Triclinic Ta2AgO6 from first principles

This crystal was modelled from V2AgO6 (P-1; itself a constructed crystal) by replacing V by Ta.

Structure relaxed by PBEsol in the program VASP. Also run on that structure: r2SCAN (VASP). Relaxed separately: the machine-learned potential PET-OMat-S.

Computing times, on virtual CPUs of a shared Intel Xeon server
Method | k-points | One run
PBEsol (VASP) | 9×7×5 | 2 min on 4 CPUs
TM (VASP) | 9×7×5 | 26 min on 4 CPUs
r2SCAN (VASP) | 9×7×5 | 3.8 min on 4 CPUs
PET-OMat-S | n/a | under 1 s on 1 CPU
One run is the wall time to compute the 9-atom cell from scratch, at fixed geometry with those k-points, plus any analysis of its bands, orbitals and charges, which differs between methods.

The cell's proportions changed by 29% as it relaxed. Optical values are for the mean permittivity over polarisations, from direct transitions, broadened by 0.1 eV or more, and lack excitons, local fields and phonons. They have a k-mesh of their own (12×10×8), which can leave them a few per cent off. Free electrons have Gaussian fillings of 0.2 eV here, and an assumed damping of 0.1 eV. In tests on transparent crystals, the index at 589 nm was typically 11% too high in PBEsol and 6% too high in r2SCAN. In tests on known metals, the reflectance of orange or red light was typically 5 points off, but up to 30 in coloured ones such as copper and gold. In tests on known crystals, the index and extinction at 193 nm were typically 0.1 off, and at times 0.6. The density of states is a broadened average over interpolated bands, and can be 20% or more from the value at the Fermi level itself. A review of the runs doubts the band gap, density of states, refractive index at 589 nm and reflectance at 589 nm, as a missing or small moment may come from starting with too little spin, or none.

{"space_group": "P-1 (No. 2)", "abc_angstrom": [3.856, 5.287, 6.67], "angles": [68.52, 78.76, 70.2], "sites": [["O", "2i", 0.0133, 0.6695, 0.3085], ["O", "2i", 0.689, 0.1703, 0.4321], ["O", "2i", 0.251, 0.2182, 0.1096], ["Ta", "2i", 0.1668, 0.2701, 0.3716], ["Ag", "1a", 0, 0, 0]]}

At 0 K, PET-OMat-S finds no imaginary vibration in a supercell of 36 atoms.

Formation energy (eV/atom): PBEsol gives −2.232
Volume per atom (Å³): PBEsol gives 13.19, PET-OMat-S gives 13.81
Reflectance at 589 nm (%): PBEsol gives 17.5, r2SCAN gives 15.3
Refractive index at 589 nm: PBEsol gives 2.36, r2SCAN gives 2.23
Extinction coefficient at 193 nm: PBEsol gives 1.36, r2SCAN gives 1.20
Bulk modulus (GPa): PET-OMat-S gives 96
Density of states at E_F (states/eV per atom): PBEsol gives 0.29, r2SCAN gives 0.29

It has no band gap in PBEsol, and the states at the Fermi level are mainly Ag d and O p.